Relaxed structures from a DFT study of these cases:
- a 2-atom Cu cluster on Si(100)-(2×1), with one F on each dimer atom
- a single Cu adatom on Si(100)-(2×1), with one F on each dimer atom
- a 3-atom Cu cluster on Si(100)-(2×1), with one F on each dimer atom

They can include metastable forms and reference structures, such as a clean host or a free molecule. Learned potentials proposed many of the starting structures, and made any amorphous part.

A slab (Cu3F8H16Si56), relaxed in PBEsol with the first 32 atoms held:
83
Lattice="10.8715 0 0 0 10.8715 0 0 0 28.9" pbc="T T F"
H 0.805 0.806 2.004
H 6.239 0.804 2
H 1.912 1.913 2.004
H 7.349 1.915 2
H 3.523 3.524 2.004
H 8.957 3.522 2
H 4.63 4.631 2.004
H 10.067 4.632 2
H 0.803 6.24 2
H 6.241 6.242 2.004
H 7.348 7.349 2.004
H 1.914 7.35 2
H 3.521 8.958 2
H 8.959 8.96 2.004
H 4.631 10.068 2
H 10.066 10.067 2.004
Si 0 0.001 2.927
Si 5.435 0.001 2.927
Si 2.717 2.718 2.927
Si 8.153 2.718 2.927
Si 0 5.436 2.927
Si 5.435 5.436 2.927
Si 2.717 8.154 2.927
Si 8.153 8.154 2.927
Si 4.076 1.36 4.286
Si 9.512 1.36 4.286
Si 1.358 4.077 4.286
Si 6.794 4.077 4.286
Si 4.076 6.795 4.286
Si 9.512 6.795 4.286
Si 1.358 9.513 4.286
Si 6.794 9.513 4.286
Si 8.148 0.007 5.648
Si 5.457 2.694 5.63
Si 10.852 2.726 5.644
Si 8.158 5.442 5.631
Si 2.695 5.453 5.632
Si 5.438 8.167 5.634
Si 2.708 10.866 5.642
Si 0.017 8.14 5.653
Si 4.081 4.077 6.909
Si 1.319 1.338 6.982
Si 6.787 1.345 7.042
Si 9.508 4.102 7.011
Si 6.824 6.825 6.968
Si 4.087 9.526 7.001
Si 9.523 9.516 6.975
Si 1.343 6.767 7.056
Si 2.728 2.707 8.231
Si 5.441 5.434 8.24
Si 8.218 8.146 8.335
Si 8.129 2.771 8.367
Si 10.838 5.413 8.446
Si 2.77 8.129 8.351
Si 10.849 10.85 8.381
Si 5.421 10.857 8.419
Si 4.039 1.431 9.695
Si 1.395 3.98 9.671
Si 6.701 4.088 9.703
Si 4.118 6.734 9.678
Si 1.414 9.433 9.709
Si 6.838 9.472 9.695
Si 9.426 1.407 9.767
Si 9.556 6.857 9.796
Si 7.626 5.927 10.784
Si 2.33 0.425 10.925
Si 4.876 3.251 10.931
Si 3.169 4.946 10.87
Si 5.929 7.649 10.87
Si 0.469 2.252 10.988
Cu 10.664 8.46 10.992
Cu 0.015 10.815 10.991
Si 7.98 0.092 11.119
F 6.822 1.052 11.739
Cu 8.912 7.561 12.238
F 2.85 0.082 12.411
F 2.759 5.367 12.373
F 7.984 5.65 12.413
F 5.574 7.973 12.415
F 0.181 2.814 12.471
F 5.16 2.998 12.493
Si 9.401 9.753 12.528
F 9.651 10.353 14.003

A slab (Cu3F8H16Si56), relaxed in rev-vdW-DF2 with the first 32 atoms held:
83
Lattice="10.8715 0 0 0 10.8715 0 0 0 28.9" pbc="T T F"
H 0.805 0.806 2.004
H 6.239 0.804 2
H 1.912 1.913 2.004
H 7.349 1.915 2
H 3.523 3.524 2.004
H 8.957 3.522 2
H 4.63 4.631 2.004
H 10.067 4.632 2
H 0.803 6.24 2
H 6.241 6.242 2.004
H 7.348 7.349 2.004
H 1.914 7.35 2
H 3.521 8.958 2
H 8.959 8.96 2.004
H 4.631 10.068 2
H 10.066 10.067 2.004
Si 0 0.001 2.927
Si 5.435 0.001 2.927
Si 2.717 2.718 2.927
Si 8.153 2.718 2.927
Si 0 5.436 2.927
Si 5.435 5.436 2.927
Si 2.717 8.154 2.927
Si 8.153 8.154 2.927
Si 4.076 1.36 4.286
Si 9.512 1.36 4.286
Si 1.358 4.077 4.286
Si 6.794 4.077 4.286
Si 4.076 6.795 4.286
Si 9.512 6.795 4.286
Si 1.358 9.513 4.286
Si 6.794 9.513 4.286
Si 5.458 2.695 5.645
Si 8.159 5.439 5.648
Si 2.697 5.454 5.645
Si 8.149 0.009 5.659
Si 10.85 2.728 5.658
Si 0.017 8.139 5.664
Si 5.435 8.168 5.651
Si 2.709 10.864 5.653
Si 4.083 4.08 6.933
Si 1.319 1.336 6.997
Si 9.502 4.095 7.046
Si 6.823 6.823 6.991
Si 4.077 9.523 7.033
Si 9.526 9.519 6.992
Si 6.795 1.35 7.068
Si 1.346 6.768 7.081
Si 2.722 2.71 8.256
Si 5.443 5.433 8.28
Si 8.142 2.752 8.43
Si 2.752 8.137 8.408
Si 8.22 8.153 8.361
Si 10.854 10.849 8.41
Si 5.425 10.858 8.445
Si 10.837 5.416 8.483
Si 4.056 1.451 9.722
Si 1.395 3.976 9.719
Si 4.11 6.732 9.726
Si 6.828 9.463 9.736
Si 9.457 1.363 9.822
Si 6.714 4.096 9.761
Si 9.554 6.868 9.842
Si 1.378 9.449 9.765
Si 3.16 4.951 10.934
Si 7.641 5.936 10.853
Si 5.915 7.648 10.93
Si 2.397 0.403 10.977
Si 4.885 3.261 10.994
Si 0.454 2.262 11.061
Cu 10.664 8.427 11.123
Si 7.991 0.061 11.175
Cu 0.12 10.798 11.302
F 6.846 1.065 11.771
F 2.998 0.007 12.429
F 2.735 5.382 12.438
F 0.122 2.89 12.519
F 8.021 5.646 12.482
F 5.561 7.995 12.478
F 5.158 2.988 12.562
Cu 8.956 7.569 12.558
Si 9.377 9.779 12.697
F 9.495 10.443 14.171
